Relaxed structures from a DFT study of these cases:
- trimethylindium adsorbed on a full inhibitor layer of (dimethylamino)trimethylsilane (bound by SiMe3(NMe2) → SiC5H14N* + ½ H2; 2.0 per nm²) on bare Mo(110)
- the reaction InMe3 → InMe2* + Me* (InMe3 = trimethylindium) at a full inhibitor layer of (dimethylamino)trimethylsilane (bound by SiMe3(NMe2) → SiC5H14N* + ½ H2; 2.0 per nm²) on bare Mo(110)
- the reaction [C5H14NSi]* + InMe3 → Me* + [C5H14NSi]InMe2* (InMe3 = trimethylindium) at a full inhibitor layer of (dimethylamino)trimethylsilane (bound by SiMe3(NMe2) → SiC5H14N* + ½ H2; 2.0 per nm²) on bare Mo(110)
- trimethylindium adsorbed on a full inhibitor layer of (dimethylamino)trimethylsilane (bound by SiMe3(NMe2) → SiC5H14N* + ½ H2; 2.0 per nm²), less one molecule per cell, on bare Mo(110)
- the reaction InMe3 → InMe2* + Me* (InMe3 = trimethylindium) at a full inhibitor layer of (dimethylamino)trimethylsilane (bound by SiMe3(NMe2) → SiC5H14N* + ½ H2; 2.0 per nm²), less one molecule per cell, on bare Mo(110)

They can include metastable forms and reference structures, such as a clean host or a free molecule. Learned potentials proposed many of the starting structures, and made any amorphous part.

A slab (C18H51InMo88N3Si3), relaxed in r2SCAN+rVV10 with the first 44 atoms held:
164
Lattice="12.9631 0 0 -6.1003 11.8623 0 0 0 27.5" pbc="T T F"
Mo 6.482 0 6
Mo 9.15 0.539 6
Mo 11.819 1.078 6
Mo 1.525 1.618 6
Mo 4.194 2.157 6
Mo 6.863 2.696 6
Mo 9.532 3.235 6
Mo -0.762 3.774 6
Mo 1.906 4.314 6
Mo 4.575 4.853 6
Mo 7.244 5.392 6
Mo -3.05 5.931 6
Mo -0.381 6.47 6
Mo 2.288 7.01 6
Mo 4.957 7.549 6
Mo 7.625 8.088 6
Mo -2.669 8.627 6
Mo 0 9.166 6
Mo 2.669 9.706 6
Mo 5.338 10.245 6
Mo -4.957 10.784 6
Mo -2.288 11.323 6
Mo 0 0 8.223
Mo 2.669 0.539 8.223
Mo 5.338 1.078 8.223
Mo 8.007 1.618 8.223
Mo 10.676 2.157 8.223
Mo 0.381 2.696 8.223
Mo 3.05 3.235 8.223
Mo 5.719 3.774 8.223
Mo 8.388 4.314 8.223
Mo -1.906 4.853 8.223
Mo 0.763 5.392 8.223
Mo 3.431 5.931 8.223
Mo 6.1 6.47 8.223
Mo 8.769 7.01 8.223
Mo -1.525 7.549 8.223
Mo 1.144 8.088 8.223
Mo 3.813 8.627 8.223
Mo 6.482 9.166 8.223
Mo -3.813 9.706 8.223
Mo -1.144 10.245 8.223
Mo 1.525 10.784 8.223
Mo 4.194 11.323 8.223
Mo -0.755 3.763 10.424
Mo 4.96 7.542 10.45
Mo 7.601 8.098 10.444
Mo -0.01 9.169 10.445
Mo -2.288 11.318 10.45
Mo 6.481 0.008 10.455
Mo 9.145 0.539 10.454
Mo 11.825 1.089 10.454
Mo 1.536 1.626 10.469
Mo 4.193 2.14 10.47
Mo 6.876 2.716 10.47
Mo 9.532 3.238 10.474
Mo 1.904 4.31 10.467
Mo 4.578 4.846 10.461
Mo 7.245 5.397 10.476
Mo 9.892 5.923 10.473
Mo -0.385 6.463 10.469
Mo 2.303 7.032 10.459
Mo -2.686 8.614 10.47
Mo 2.673 9.71 10.463
Mo 5.333 10.222 10.455
Mo -4.946 10.799 10.464
Mo -0.011 0.032 12.573
Mo 5.323 1.076 12.583
Mo 8.037 1.598 12.607
Mo 10.735 2.224 12.581
Mo 3.027 3.3 12.627
Mo 5.706 3.773 12.591
Mo -1.924 4.859 12.577
Mo 0.78 5.433 12.572
Mo 3.453 5.974 12.582
Mo 6.125 6.458 12.596
Mo 8.807 6.952 12.625
Mo -1.515 7.604 12.644
Mo 1.136 8.101 12.581
Mo 6.487 9.154 12.557
Mo -3.818 9.699 12.583
Mo -1.134 10.22 12.562
Mo 1.506 10.749 12.617
Mo 4.186 11.391 12.56
Mo 2.664 0.507 12.697
Mo 0.425 2.68 12.665
Mo 3.776 8.636 12.739
Mo 8.344 4.211 12.797
C -2.642 6.429 14.356
C 2.59 11.602 14.392
H -1.963 5.515 14.522
H 3.707 11.836 14.505
C 1.574 3.157 14.591
H 2.669 3.448 14.685
H 8.239 0.65 14.846
H -2.004 7.225 14.821
H 12.347 0.382 15.038
H 4.825 0.262 15.095
N 2.724 0.493 15.126
H 1.083 4.024 15.052
H 5.841 8.753 15.118
N 3.745 8.979 15.147
N 8.585 4.252 15.209
H 4.277 1.934 15.338
H 9.384 2.299 15.328
H 6.725 6.807 15.269
H 0.536 8.655 15.32
H -2.849 10.317 15.276
H 5.294 10.423 15.283
H -4.595 10.627 15.289
H 10.599 3.573 15.38
H 6.493 4.507 15.445
H 4.256 6.968 15.512
H 2.519 7.277 15.45
C 4.071 0.892 15.592
H 7.06 2.844 15.594
Si 9.057 5.946 15.648
C 5.092 9.399 15.588
Si 2.507 10.216 15.646
C -3.63 10.994 15.646
Si 1.474 1.675 15.695
C 9.597 3.297 15.719
C 7.296 3.884 15.837
C 3.473 7.677 15.788
C -0.185 0.85 15.93
H 0.769 6.051 15.927
H 7.81 8.035 15.901
C 7.54 6.979 15.976
C 0.876 9.398 16.046
H 0.103 10.172 16.084
H 12.067 1.628 16.233
H 4.264 4.615 16.152
H 12.827 0.109 16.734
H 4.175 0.754 16.678
H 5.2 9.311 16.679
H -3.612 10.976 16.747
H 9.582 3.257 16.816
H 7.339 3.994 16.931
H -0.068 4.842 16.907
H 3.469 7.778 16.889
C 0.572 5.728 16.952
H 7.178 6.784 16.991
H 0.936 8.929 17.034
C 4.318 4.802 17.227
H 3.979 11.546 17.197
H -2.128 5.367 17.344
C 9.89 5.905 17.332
C 3.071 10.946 17.291
H 4.985 5.65 17.393
C 1.923 2.117 17.481
H 0.018 6.514 17.468
H 2.881 2.635 17.56
H -2.865 6.935 17.638
H 4.759 3.934 17.722
H 2.278 11.606 17.659
H 1.126 2.753 17.885
H 1.972 1.24 18.134
In 2.36 5.209 18.073
H 9.231 5.472 18.09
H 3.24 10.188 18.061
C 2.173 5.143 20.239
H 1.927 4.123 20.544
H 1.377 5.799 20.592
H 3.106 5.422 20.728

A slab (C18H51InMo88N3Si3), relaxed in r2SCAN+rVV10 with the first 44 atoms held:
164
Lattice="12.9631 0 0 -6.1003 11.8623 0 0 0 27.5" pbc="T T F"
Mo 6.482 0 6
Mo 9.15 0.539 6
Mo 11.819 1.078 6
Mo 1.525 1.618 6
Mo 4.194 2.157 6
Mo 6.863 2.696 6
Mo 9.532 3.235 6
Mo -0.762 3.774 6
Mo 1.906 4.314 6
Mo 4.575 4.853 6
Mo 7.244 5.392 6
Mo -3.05 5.931 6
Mo -0.381 6.47 6
Mo 2.288 7.01 6
Mo 4.957 7.549 6
Mo 7.625 8.088 6
Mo -2.669 8.627 6
Mo 0 9.166 6
Mo 2.669 9.706 6
Mo 5.338 10.245 6
Mo -4.957 10.784 6
Mo -2.288 11.323 6
Mo 0 0 8.223
Mo 2.669 0.539 8.223
Mo 5.338 1.078 8.223
Mo 8.007 1.618 8.223
Mo 10.676 2.157 8.223
Mo 0.381 2.696 8.223
Mo 3.05 3.235 8.223
Mo 5.719 3.774 8.223
Mo 8.388 4.314 8.223
Mo -1.906 4.853 8.223
Mo 0.763 5.392 8.223
Mo 3.431 5.931 8.223
Mo 6.1 6.47 8.223
Mo 8.769 7.01 8.223
Mo -1.525 7.549 8.223
Mo 1.144 8.088 8.223
Mo 3.813 8.627 8.223
Mo 6.482 9.166 8.223
Mo -3.813 9.706 8.223
Mo -1.144 10.245 8.223
Mo 1.525 10.784 8.223
Mo 4.194 11.323 8.223
Mo 11.82 1.082 10.45
Mo -0.751 3.761 10.425
Mo 4.961 7.544 10.447
Mo 7.601 8.1 10.444
Mo -0.008 9.169 10.446
Mo 6.479 0.007 10.457
Mo 9.143 0.538 10.456
Mo 1.535 1.624 10.467
Mo 4.194 2.137 10.465
Mo 6.877 2.715 10.472
Mo 9.532 3.238 10.47
Mo 1.903 4.314 10.463
Mo 4.58 4.85 10.459
Mo 7.247 5.398 10.476
Mo 9.893 5.925 10.469
Mo -0.384 6.463 10.468
Mo 2.301 7.033 10.462
Mo -2.684 8.616 10.47
Mo 2.673 9.711 10.463
Mo 5.33 10.221 10.458
Mo -4.944 10.799 10.467
Mo -2.288 11.317 10.451
Mo -0.009 0.036 12.575
Mo 5.317 1.077 12.579
Mo 8.036 1.605 12.603
Mo 10.725 2.219 12.581
Mo 0.404 2.678 12.65
Mo 3.035 3.305 12.598
Mo 5.706 3.783 12.592
Mo -1.93 4.853 12.568
Mo 0.791 5.418 12.584
Mo 3.47 5.986 12.583
Mo 6.132 6.462 12.595
Mo 8.806 6.955 12.625
Mo -1.511 7.605 12.635
Mo 1.136 8.095 12.582
Mo 6.49 9.154 12.563
Mo -3.813 9.707 12.584
Mo -1.141 10.229 12.571
Mo 1.51 10.747 12.621
Mo 4.185 11.391 12.571
Mo 2.646 0.524 12.718
Mo 3.782 8.627 12.742
Mo 8.34 4.216 12.798
C -2.627 6.419 14.328
C 2.598 11.551 14.418
C 1.523 3.345 14.508
H -1.947 5.499 14.489
H 3.71 11.795 14.538
H 2.629 3.621 14.598
H -1.972 7.213 14.782
H 8.236 0.585 14.883
H 1.062 4.231 14.987
H 4.798 0.373 15.121
N 2.706 0.669 15.146
H 5.846 8.71 15.125
H 12.38 0.49 15.221
N 8.579 4.267 15.221
N 3.744 8.909 15.15
H 4.302 2.071 15.272
H 9.285 2.278 15.323
H 10.557 3.495 15.345
H 0.544 8.564 15.258
H 5.281 10.371 15.314
H 6.846 6.883 15.377
H 2.521 7.198 15.449
H -2.911 10.493 15.391
H -4.647 10.837 15.397
H 6.498 4.599 15.475
H 4.261 6.895 15.512
C 4.066 1.053 15.588
H 7.007 2.913 15.595
C 5.087 9.339 15.604
Si 2.496 10.139 15.645
Si 1.47 1.892 15.668
C 9.554 3.264 15.71
Si 9.133 5.935 15.671
C -3.675 11.201 15.734
C 3.474 7.601 15.794
C 7.28 3.94 15.854
C -0.162 1.067 16.049
C 0.851 9.322 15.984
H 0.072 10.091 15.971
C 7.667 7.004 16.085
H 7.964 8.056 16.055
H -0.888 1.854 16.281
H 4.171 0.97 16.678
H 5.192 9.235 16.693
H 9.562 3.222 16.807
H -3.652 11.238 16.834
H -0.07 0.424 16.93
H 7.335 4.032 16.948
H 3.462 7.692 16.891
H 0.866 8.865 16.979
H 4.646 5.043 17.093
H 7.305 6.768 17.092
H 2.961 3.1 17.249
H -1.904 5.283 17.152
H 1.007 6.064 17.209
C -2.842 5.83 17.267
C 3.023 10.835 17.316
H 3.934 11.435 17.256
C 2.026 2.542 17.363
H -2.584 6.847 17.578
H 1.227 3.214 17.699
H 2.223 11.487 17.681
H 2.164 1.774 18.129
H 9.554 5.376 18.085
H 3.173 10.058 18.07
C 4.697 5.146 18.179
C 1.062 6.113 18.299
H 5.108 6.135 18.396
H 5.382 4.394 18.574
H 1.203 7.161 18.575
H 0.112 5.78 18.718
In 2.719 4.929 19.062
H 1.496 3.234 20.843
C 2.461 3.74 20.859
H 3.25 2.994 20.954
H 2.489 4.379 21.744

A slab (C18H51InMo88N3Si3), relaxed in r2SCAN+rVV10 with the first 44 atoms held:
164
Lattice="12.9631 0 0 -6.1003 11.8623 0 0 0 27.5" pbc="T T F"
Mo 6.482 0 6
Mo 9.15 0.539 6
Mo 11.819 1.078 6
Mo 1.525 1.618 6
Mo 4.194 2.157 6
Mo 6.863 2.696 6
Mo 9.532 3.235 6
Mo -0.762 3.774 6
Mo 1.906 4.314 6
Mo 4.575 4.853 6
Mo 7.244 5.392 6
Mo -3.05 5.931 6
Mo -0.381 6.47 6
Mo 2.288 7.01 6
Mo 4.957 7.549 6
Mo 7.625 8.088 6
Mo -2.669 8.627 6
Mo 0 9.166 6
Mo 2.669 9.706 6
Mo 5.338 10.245 6
Mo -4.957 10.784 6
Mo -2.288 11.323 6
Mo 0 0 8.223
Mo 2.669 0.539 8.223
Mo 5.338 1.078 8.223
Mo 8.007 1.618 8.223
Mo 10.676 2.157 8.223
Mo 0.381 2.696 8.223
Mo 3.05 3.235 8.223
Mo 5.719 3.774 8.223
Mo 8.388 4.314 8.223
Mo -1.906 4.853 8.223
Mo 0.763 5.392 8.223
Mo 3.431 5.931 8.223
Mo 6.1 6.47 8.223
Mo 8.769 7.01 8.223
Mo -1.525 7.549 8.223
Mo 1.144 8.088 8.223
Mo 3.813 8.627 8.223
Mo 6.482 9.166 8.223
Mo -3.813 9.706 8.223
Mo -1.144 10.245 8.223
Mo 1.525 10.784 8.223
Mo 4.194 11.323 8.223
Mo 11.824 1.081 10.432
Mo 6.87 2.707 10.449
Mo -0.746 3.769 10.436
Mo 1.903 4.308 10.446
Mo 4.579 4.849 10.447
Mo -0.375 6.451 10.402
Mo 9.126 0.521 10.464
Mo 1.539 1.619 10.466
Mo 4.196 2.135 10.459
Mo 9.538 3.237 10.455
Mo 7.259 5.404 10.483
Mo 9.91 5.915 10.464
Mo 2.3 7.032 10.47
Mo 4.966 7.544 10.455
Mo 7.623 8.093 10.456
Mo -2.694 8.642 10.471
Mo 0.023 9.196 10.48
Mo 2.693 9.71 10.464
Mo 5.302 10.223 10.462
Mo -4.953 10.79 10.486
Mo -2.297 11.316 10.464
Mo 0.372 11.856 10.466
Mo 5.322 1.136 12.539
Mo 3.445 5.977 12.548
Mo -1.451 7.534 12.547
Mo 0.02 0.022 12.563
Mo 8.024 1.657 12.568
Mo 10.674 2.156 12.558
Mo 0.349 2.681 12.603
Mo 3.028 3.303 12.58
Mo 5.711 3.8 12.599
Mo -1.958 4.875 12.616
Mo 0.743 5.371 12.594
Mo 6.048 6.429 12.58
Mo 1.145 8.061 12.558
Mo 6.487 9.105 12.612
Mo -3.762 9.721 12.646
Mo 4.255 11.368 12.564
Mo 8.36 4.303 12.694
Mo 8.762 7.021 12.74
Mo -1.141 10.258 12.681
Mo 2.614 0.561 12.756
Mo 1.482 10.783 12.766
Mo 3.83 8.663 12.887
C 1.388 3.62 14.355
C 8.012 8.694 14.359
C 3.335 10.46 14.424
H 2.509 3.802 14.504
C 9.406 5.168 14.455
H -2.42 5.091 14.571
H 6.969 9.094 14.586
C 0.155 10.807 14.63
H 4.039 11.334 14.621
H 9.27 6.277 14.654
H -0.979 10.774 14.678
H 2.335 10.915 14.658
H 0.954 4.557 14.781
H -4.285 9.502 14.755
In -1.776 8.286 15.019
H 8.411 1.462 15.077
H 8.115 7.87 15.075
H 0.362 11.768 15.118
H 2.715 5.884 15.157
H 5.059 6.045 15.193
H 12.484 0.439 15.263
N 2.53 1.063 15.281
H 4.039 2.56 15.318
H 6.287 2.827 15.269
N 3.754 7.697 15.335
H 0.472 10.008 15.308
H 4.629 0.907 15.425
H 1.668 7.283 15.375
H 11.736 1.984 15.534
H 5.852 7.596 15.519
Si 1.221 2.262 15.633
C 3.831 1.58 15.747
C 2.615 6.84 15.686
C 4.975 6.995 15.743
H -4.753 11.229 15.745
C -0.399 1.352 15.858
Si 3.643 9.383 15.903
H -3.006 10.982 15.85
C -3.814 11.688 16.047
C 8.601 1.782 16.129
H 6.047 10.071 16.114
Si 8.97 4.53 16.198
H 9.682 1.765 16.273
C 6.61 3.079 16.298
N 8.049 3.08 16.411
H -1.637 3.726 16.456
H 7.166 6.219 16.488
H 6.189 4.053 16.553
H 8.148 1.023 16.781
H 3.861 1.645 16.843
H 2.587 6.629 16.766
H 4.961 6.768 16.82
C 5.208 9.894 16.787
H -0.538 1.1 16.916
H 1.337 9.043 16.909
H 6.183 2.328 16.976
H 2.26 0.021 17.13
C 10.619 4.295 17.059
C 8.027 5.89 17.066
C -2.18 8.729 17.118
H -1.896 5.281 17.221
H 8.678 6.756 17.214
C 2.291 9.483 17.199
C 1.58 3.053 17.303
H 2.471 3.685 17.284
H -3.236 8.962 17.267
H 5.004 10.832 17.309
H -1.584 9.591 17.425
H 5.513 9.157 17.535
H 2.108 10.528 17.462
H 0.73 3.69 17.569
H -1.913 7.877 17.744
H 10.512 3.802 18.029
H 7.675 5.564 18.048
H 1.697 2.32 18.106
H 2.626 8.971 18.107

A slab (C15H42Mo88N3Si3), relaxed in r2SCAN+rVV10 with the first 44 atoms held:
151
Lattice="12.9631 0 0 -6.1003 11.8623 0 0 0 25" pbc="T T F"
Mo 6.482 0 6
Mo 9.15 0.539 6
Mo 11.819 1.078 6
Mo 1.525 1.618 6
Mo 4.194 2.157 6
Mo 6.863 2.696 6
Mo 9.532 3.235 6
Mo -0.762 3.774 6
Mo 1.906 4.314 6
Mo 4.575 4.853 6
Mo 7.244 5.392 6
Mo -3.05 5.931 6
Mo -0.381 6.47 6
Mo 2.288 7.01 6
Mo 4.957 7.549 6
Mo 7.625 8.088 6
Mo -2.669 8.627 6
Mo 0 9.166 6
Mo 2.669 9.706 6
Mo 5.338 10.245 6
Mo -4.957 10.784 6
Mo -2.288 11.323 6
Mo 0 0 8.223
Mo 2.669 0.539 8.223
Mo 5.338 1.078 8.223
Mo 8.007 1.618 8.223
Mo 10.676 2.157 8.223
Mo 0.381 2.696 8.223
Mo 3.05 3.235 8.223
Mo 5.719 3.774 8.223
Mo 8.388 4.314 8.223
Mo -1.906 4.853 8.223
Mo 0.763 5.392 8.223
Mo 3.431 5.931 8.223
Mo 6.1 6.47 8.223
Mo 8.769 7.01 8.223
Mo -1.525 7.549 8.223
Mo 1.144 8.088 8.223
Mo 3.813 8.627 8.223
Mo 6.482 9.166 8.223
Mo -3.813 9.706 8.223
Mo -1.144 10.245 8.223
Mo 1.525 10.784 8.223
Mo 4.194 11.323 8.223
Mo 6.475 0.004 10.444
Mo 4.959 7.542 10.45
Mo -2.68 8.642 10.442
Mo 9.147 0.53 10.46
Mo 11.817 1.076 10.46
Mo 1.53 1.62 10.465
Mo 4.171 2.131 10.493
Mo 6.864 2.695 10.461
Mo 9.541 3.242 10.459
Mo -0.768 3.788 10.452
Mo 1.914 4.303 10.451
Mo 4.576 4.848 10.453
Mo 7.245 5.389 10.455
Mo -3.048 5.938 10.472
Mo -0.386 6.463 10.455
Mo 2.297 7.02 10.464
Mo 7.626 8.086 10.458
Mo -0.002 9.18 10.461
Mo 2.673 9.717 10.459
Mo 5.337 10.219 10.454
Mo -4.941 10.805 10.485
Mo -2.285 11.318 10.472
Mo 5.359 1.095 12.586
Mo 8.012 1.63 12.568
Mo 10.73 2.197 12.603
Mo 0.386 2.636 12.603
Mo 3.076 3.278 12.623
Mo 5.702 3.778 12.593
Mo 8.41 4.322 12.612
Mo 0.756 5.449 12.592
Mo 3.413 5.924 12.598
Mo 6.117 6.438 12.564
Mo 8.758 6.988 12.581
Mo -1.493 7.529 12.6
Mo 1.206 8.171 12.573
Mo 6.462 9.155 12.586
Mo -3.82 9.664 12.573
Mo -1.118 10.248 12.56
Mo 4.178 11.365 12.601
Mo 6.825 11.825 12.578
Mo -1.9 4.854 12.676
Mo 3.816 8.59 12.724
Mo 1.564 10.77 12.674
Mo 2.681 0.535 12.856
C 1.946 2.336 14.386
C -0.874 5.954 14.356
H -1.026 7.076 14.542
H 0.885 2.715 14.58
H 0.241 5.83 14.576
C 2.726 11.322 14.559
H 3.82 11.643 14.621
H 2.574 3.238 14.675
H 10.177 2.18 14.912
H 8.367 3.74 14.869
H -3.368 9.461 14.87
H 8.342 0.328 15.04
H 6.068 8.415 15.042
H -1.301 10.53 15.022
N 3.97 8.68 15.129
H 5.54 10.109 15.223
N -3.15 11.541 15.184
H 4.943 0.412 15.33
H 0.702 8.461 15.26
H -4.889 10.333 15.251
H 4.515 6.653 15.366
H 2.77 6.944 15.389
C 5.335 9.081 15.532
C -3.827 10.272 15.476
C -1.741 11.382 15.566
C 3.734 7.338 15.714
Si 2.746 9.882 15.736
H -0.199 0.413 15.835
Si 2.176 1.163 15.806
C 8.742 4.202 15.819
H 8.462 5.253 15.818
H 11.605 2.499 15.921
C 10.529 2.631 15.874
N 10.16 4.015 15.957
Si -1.642 5.305 15.968
H -3.231 7.204 16.067
C 1.139 9.001 16.105
H 0.437 4.01 16.435
H 0.406 9.752 16.414
H -3.687 9.966 16.524
C 0.547 0.691 16.587
H 4.209 2.326 16.639
H 8.188 3.681 16.614
H 5.478 8.992 16.617
H -1.648 11.162 16.641
H 10.054 2.034 16.668
C -2.49 6.777 16.75
H 3.767 7.375 16.814
H 1.271 8.306 16.94
C -0.19 4.71 16.995
H -1.752 7.56 16.953
H 0.156 1.543 17.15
C 3.283 1.954 17.085
H 0.446 5.564 17.25
H 4.248 11.099 17.343
H -5.439 11.723 17.288
C 3.341 10.493 17.416
H 2.76 2.813 17.515
H -2.99 6.52 17.687
H 3.541 1.277 17.902
H -0.504 4.227 17.923
H 2.561 11.126 17.85
H 3.53 9.682 18.125

A slab (C18H51InMo88N3Si3), relaxed in r2SCAN+rVV10 with the first 44 atoms held:
164
Lattice="12.9631 0 0 -6.1003 11.8623 0 0 0 27.5" pbc="T T F"
Mo 6.482 0 6
Mo 9.15 0.539 6
Mo 11.819 1.078 6
Mo 1.525 1.618 6
Mo 4.194 2.157 6
Mo 6.863 2.696 6
Mo 9.532 3.235 6
Mo -0.762 3.774 6
Mo 1.906 4.314 6
Mo 4.575 4.853 6
Mo 7.244 5.392 6
Mo -3.05 5.931 6
Mo -0.381 6.47 6
Mo 2.288 7.01 6
Mo 4.957 7.549 6
Mo 7.625 8.088 6
Mo -2.669 8.627 6
Mo 0 9.166 6
Mo 2.669 9.706 6
Mo 5.338 10.245 6
Mo -4.957 10.784 6
Mo -2.288 11.323 6
Mo 0 0 8.223
Mo 2.669 0.539 8.223
Mo 5.338 1.078 8.223
Mo 8.007 1.618 8.223
Mo 10.676 2.157 8.223
Mo 0.381 2.696 8.223
Mo 3.05 3.235 8.223
Mo 5.719 3.774 8.223
Mo 8.388 4.314 8.223
Mo -1.906 4.853 8.223
Mo 0.763 5.392 8.223
Mo 3.431 5.931 8.223
Mo 6.1 6.47 8.223
Mo 8.769 7.01 8.223
Mo -1.525 7.549 8.223
Mo 1.144 8.088 8.223
Mo 3.813 8.627 8.223
Mo 6.482 9.166 8.223
Mo -3.813 9.706 8.223
Mo -1.144 10.245 8.223
Mo 1.525 10.784 8.223
Mo 4.194 11.323 8.223
Mo 9.16 0.525 10.446
Mo 9.549 3.242 10.447
Mo -0.765 3.787 10.449
Mo -2.678 8.648 10.444
Mo 6.481 0.012 10.46
Mo 11.824 1.082 10.457
Mo 1.526 1.621 10.477
Mo 4.192 2.145 10.494
Mo 6.859 2.695 10.456
Mo 1.901 4.293 10.472
Mo 4.558 4.847 10.453
Mo 7.234 5.392 10.459
Mo -3.047 5.946 10.46
Mo -0.384 6.463 10.457
Mo 2.301 7.017 10.457
Mo 4.958 7.543 10.452
Mo 7.623 8.091 10.458
Mo 0 9.184 10.458
Mo 2.671 9.715 10.462
Mo 5.332 10.219 10.466
Mo -4.951 10.798 10.47
Mo -2.28 11.33 10.464
Mo 5.372 1.066 12.645
Mo 8.007 1.705 12.561
Mo 10.689 2.217 12.57
Mo 5.719 3.754 12.633
Mo 8.461 4.4 12.583
Mo 0.739 5.461 12.587
Mo 3.428 5.918 12.582
Mo 6.126 6.418 12.567
Mo 8.758 7.016 12.59
Mo -1.495 7.543 12.598
Mo 1.198 8.14 12.562
Mo 6.478 9.158 12.579
Mo -3.805 9.681 12.583
Mo -1.067 10.232 12.57
Mo 4.147 11.379 12.607
Mo 6.827 11.85 12.58
Mo 2.702 0.489 12.691
Mo 0.415 2.648 12.666
Mo 2.992 3.263 12.663
Mo -1.915 4.872 12.689
Mo 3.824 8.567 12.713
Mo 1.585 10.75 12.681
C 6.507 2.203 14.346
C -0.981 5.948 14.443
H -0.982 7.096 14.515
H 7.615 2.167 14.576
C 1.509 2.926 14.641
C 2.78 11.181 14.606
H 6.222 3.234 14.697
H 0.113 5.733 14.653
H 3.85 11.544 14.687
H 2.608 3.16 14.773
H 6.441 11.589 14.845
H 8.596 4.474 15.04
H -4.645 10.325 15.05
N 2.623 0.241 15.117
H 8.348 0.159 15.077
H 6.079 1.53 15.093
H 1.041 3.781 15.148
H 5.971 8.057 15.1
N 3.898 8.475 15.135
H -2.885 10.084 15.142
H 10.515 2.934 15.157
H 4.706 0.017 15.266
H 4.291 6.405 15.268
H 2.57 6.826 15.307
H 0.726 8.284 15.313
H 5.563 9.775 15.284
C -3.721 10.701 15.501
H 4.117 1.671 15.557
H -3.395 7.581 15.629
C 5.278 8.765 15.578
C 12.716 0.397 15.705
C 3.91 0.615 15.729
Si 1.339 1.386 15.663
C 3.56 7.13 15.65
H 11.833 1.029 15.772
Si 2.747 9.736 15.756
C 8.663 4.567 16.14
C 1.069 8.98 16.084
H 0.329 9.786 16.118
C 10.565 3.099 16.245
Si -1.773 5.786 16.152
H 8.251 5.538 16.415
C -2.732 7.352 16.471
H -1.362 2.999 16.568
H 8.058 3.773 16.594
N 10.063 4.441 16.588
H -2.023 8.181 16.552
H -3.782 10.578 16.594
H 6.645 11.609 16.588
H 9.963 2.33 16.745
H 5.382 8.666 16.667
H 3.907 0.419 16.81
H 3.593 7.104 16.75
H 1.067 8.471 17.053
H 0.389 6.334 17.172
H 0.102 4.612 17.344
C -0.38 5.591 17.396
H -3.32 7.316 17.388
H 4.29 10.848 17.402
C 1.651 1.803 17.476
C 3.356 10.284 17.454
H 2.514 2.457 17.615
H 0.778 2.326 17.879
H 2.6 10.944 17.891
H 1.792 0.912 18.095
H 3.498 9.453 18.151
H -0.701 5.755 18.429
H 11.421 2.03 18.939
In 9.78 4.265 18.953
H 8.428 6.672 19.258
C 11.36 2.898 19.594
H -0.65 3.43 19.589
H -2.817 6.895 19.671
C 9.284 6.232 19.766
H 11.144 2.561 20.607
H 9.043 6.105 20.821
